Relaxed structures: P-6m2 TaN(11-20) on P63/mmc ZrNi3(10-10)

3 cells of TaN(11-20) on 2 of ZrNi3(10-10), with [1-100] along [1-210]; the film is strained by +3.4% and −1.3% in the plane and −0.4% along its normal. The learned potential PET-MAD placed the film on the substrate, for up to three pairs of terminations. DFT then relaxed up to 6 Å on each side of the interface, with the rest of the substrate held and the rest of the film rigid, and the same atoms of each slab alone.

The interface (24 N, 36 Ni, 24 Ta and 12 Zr atoms), relaxed in r2SCAN+rVV10:
96
Lattice="0 5.2483 0 -8.5268 0 0 0 0 38.4" pbc="T T F"
Zr -7.458 2.626 7.252
Zr -3.194 2.626 7.252
Ni -7.461 0 7.416
Ni -3.198 0 7.416
Ni -5.327 1.2 7.967
Ni -1.063 1.2 7.967
Ni -5.329 4.05 7.968
Ni -1.065 4.05 7.968
Ni -7.458 1.252 9.436
Ni -3.195 1.252 9.436
Ni -7.459 3.999 9.436
Ni -3.196 3.999 9.436
Ni -5.329 0.001 10.14
Ni -1.065 0.001 10.14
Zr -5.328 2.626 10.166
Zr -1.064 2.626 10.166
Zr -7.46 0 11.746
Zr -3.197 0 11.746
Ni -7.461 2.625 11.823
Ni -3.197 2.625 11.823
Ni -5.329 1.4 12.529
Ni -1.066 1.4 12.529
Ni -5.329 3.848 12.529
Ni -1.066 3.848 12.529
Ni -7.461 1.4 13.942
Ni -3.198 1.4 13.942
Ni -7.461 3.848 13.942
Ni -3.198 3.848 13.942
Ni -5.316 2.628 14.645
Ni -1.078 2.628 14.645
Zr -5.309 0.002 14.746
Zr -1.086 0.002 14.746
Ni -7.461 0.031 16.314
Zr -7.46 2.639 16.259
Zr -3.197 2.624 16.348
Ni -3.197 5.247 16.46
Ni -5.314 1.279 17.005
Ni -1.081 1.279 17.006
Ni -5.316 3.995 17.043
Ni -1.078 3.995 17.044
Ni -7.46 4.082 18.395
Ni -7.46 1.255 18.504
Ni -3.196 1.124 18.677
Ni -3.196 4.027 18.668
Ni -5.461 0.051 18.964
Ni -0.931 0.052 18.964
Zr -5.388 2.622 19.41
Zr -1.005 2.622 19.411
Ta -7.458 5.072 20.952
N -3.194 3.57 21.203
Ta -4.608 5.162 21.158
Ta -1.78 5.163 21.159
N -6.015 3.526 21.283
N -0.373 3.526 21.283
N -6.052 0.837 22.52
N -0.336 0.837 22.52
Ta -7.458 2.578 22.511
Ta -4.609 2.589 22.533
Ta -1.779 2.589 22.534
N -3.194 0.871 22.558
N -6.044 3.452 24.013
N -3.194 3.465 24.025
N -0.344 3.452 24.013
Ta -7.457 5.206 23.978
Ta -4.618 5.216 24.021
Ta -1.77 5.216 24.021
N -6.042 0.845 25.463
N -3.194 0.848 25.474
N -0.346 0.845 25.464
Ta -7.458 2.586 25.45
Ta -4.617 2.591 25.459
Ta -1.772 2.591 25.459
N -6.038 3.482 26.914
N -3.195 3.482 26.914
N -0.353 3.482 26.914
Ta -7.457 5.212 26.919
Ta -4.615 5.212 26.919
Ta -1.772 5.212 26.919
N -6.037 0.839 28.348
N -3.195 0.839 28.348
N -0.353 0.839 28.348
Ta -7.456 2.589 28.362
Ta -4.613 2.589 28.362
Ta -1.771 2.589 28.362
N -6.035 3.476 29.863
N -3.193 3.476 29.863
N -0.351 3.476 29.863
Ta -7.454 5.225 29.872
Ta -4.611 5.225 29.872
Ta -1.769 5.225 29.872
N -6.033 0.945 31.14
N -3.19 0.945 31.14
N -0.348 0.945 31.14
Ta -7.455 2.441 31.181
Ta -4.613 2.441 31.181
Ta -1.77 2.441 31.181

The strained slab of P-6m2 TaN(11-20) alone (24 N and 24 Ta atoms), relaxed in r2SCAN+rVV10:
48
Lattice="0 5.2483 0 -8.5268 0 0 0 0 23.04" pbc="T T F"
Ta -7.457 5.117 6.528
Ta -4.615 5.117 6.528
Ta -1.773 5.117 6.528
N -6.036 3.633 6.606
N -3.194 3.632 6.606
N -0.351 3.633 6.606
N -6.036 0.91 7.852
N -3.194 0.91 7.852
N -0.351 0.91 7.852
Ta -7.457 2.646 7.864
Ta -4.615 2.646 7.864
Ta -1.773 2.646 7.864
Ta -7.457 0.015 9.347
Ta -4.615 0.015 9.347
Ta -1.772 0.015 9.347
N -6.036 3.498 9.35
N -3.194 3.498 9.35
N -0.352 3.498 9.35
N -6.036 0.894 10.803
N -3.194 0.894 10.803
N -0.351 0.894 10.803
Ta -7.457 2.631 10.794
Ta -4.615 2.631 10.794
Ta -1.773 2.631 10.794
N -6.037 3.522 12.248
N -3.195 3.522 12.248
N -0.353 3.522 12.248
Ta -7.457 0.004 12.254
Ta -4.614 0.004 12.254
Ta -1.772 0.004 12.254
N -6.037 0.879 13.682
N -3.195 0.879 13.682
N -0.353 0.879 13.682
Ta -7.455 2.629 13.697
Ta -4.613 2.629 13.697
Ta -1.771 2.629 13.697
Ta -7.453 0.017 15.206
Ta -4.611 0.017 15.206
Ta -1.769 0.017 15.206
N -6.035 3.516 15.198
N -3.193 3.516 15.198
N -0.351 3.516 15.198
N -6.032 0.985 16.474
N -3.19 0.985 16.474
N -0.348 0.985 16.474
Ta -7.455 2.481 16.516
Ta -4.612 2.481 16.516
Ta -1.77 2.481 16.516

The interface (24 N, 36 Ni, 24 Ta and 12 Zr atoms), relaxed in r2SCAN+rVV10:
96
Lattice="0 5.2483 0 -8.5268 0 0 0 0 38.4" pbc="T T F"
Ni -7.46 1.227 7.299
Ni -3.197 1.227 7.299
Ni -7.462 4.02 7.3
Ni -3.198 4.02 7.3
Ni -5.33 0 7.908
Ni -1.067 0 7.908
Zr -5.328 2.625 8.004
Zr -1.065 2.625 8.004
Zr -7.462 0 9.497
Zr -3.198 0 9.497
Ni -7.461 2.625 9.629
Ni -3.197 2.625 9.629
Ni -5.33 1.412 10.331
Ni -1.066 1.412 10.331
Ni -5.33 3.836 10.331
Ni -1.066 3.836 10.331
Ni -7.461 1.403 11.742
Ni -3.197 1.403 11.742
Ni -7.461 3.847 11.743
Ni -3.198 3.847 11.743
Ni -5.329 2.624 12.446
Ni -1.066 2.624 12.446
Zr -5.329 0 12.547
Zr -1.066 0 12.547
Zr -7.461 2.624 14.062
Zr -3.198 2.624 14.062
Ni -7.461 0 14.164
Ni -3.198 0 14.164
Ni -5.33 4.055 14.84
Ni -1.066 4.055 14.84
Ni -5.33 1.205 14.851
Ni -1.066 1.205 14.851
Ni -7.462 1.195 16.324
Ni -3.198 1.196 16.329
Ni -7.462 4.084 16.311
Ni -3.198 4.091 16.308
Zr -5.361 2.655 16.946
Zr -1.036 2.655 16.946
Ni -5.341 0.006 17.009
Ni -1.055 0.006 17.009
Ni -3.2 2.667 18.431
Ni -7.463 2.666 18.71
Zr -7.463 0.029 19.04
Ni -5.197 1.34 19.085
Ni -1.203 1.34 19.085
Zr -3.2 5.193 19.095
Ni -5.276 3.853 19.219
Ni -1.124 3.853 19.219
Ta -3.201 2.572 20.973
N -7.464 0.826 21.142
N -4.586 0.947 21.078
N -1.816 0.947 21.078
Ta -6.071 2.458 21.067
Ta -0.331 2.459 21.067
N -4.614 3.453 22.449
N -1.788 3.453 22.448
Ta -6.035 5.174 22.392
Ta -3.201 5.204 22.379
Ta -0.367 5.174 22.392
N -7.464 3.451 22.458
N -7.465 0.79 23.891
N -4.621 0.807 23.886
N -1.782 0.807 23.886
Ta -6.04 2.555 23.912
Ta -3.201 2.574 23.898
Ta -0.362 2.555 23.912
Ta -6.043 5.186 25.339
Ta -3.201 5.192 25.337
Ta -0.359 5.186 25.339
N -7.464 3.444 25.358
N -4.618 3.448 25.355
N -1.784 3.448 25.355
N -7.466 0.83 26.8
N -4.624 0.83 26.8
N -1.781 0.83 26.8
Ta -6.043 2.56 26.806
Ta -3.2 2.56 26.806
Ta -0.358 2.56 26.806
N -7.466 3.435 28.234
N -4.623 3.435 28.234
N -1.781 3.435 28.234
Ta -6.042 5.185 28.249
Ta -3.199 5.185 28.249
Ta -0.357 5.185 28.249
N -7.464 0.824 29.75
N -4.621 0.824 29.75
N -1.779 0.824 29.75
Ta -6.039 2.573 29.758
Ta -3.197 2.573 29.758
Ta -0.355 2.573 29.758
N -7.461 3.541 31.026
N -4.619 3.541 31.026
N -1.776 3.541 31.026
Ta -6.041 5.037 31.068
Ta -3.199 5.037 31.068
Ta -0.356 5.037 31.068
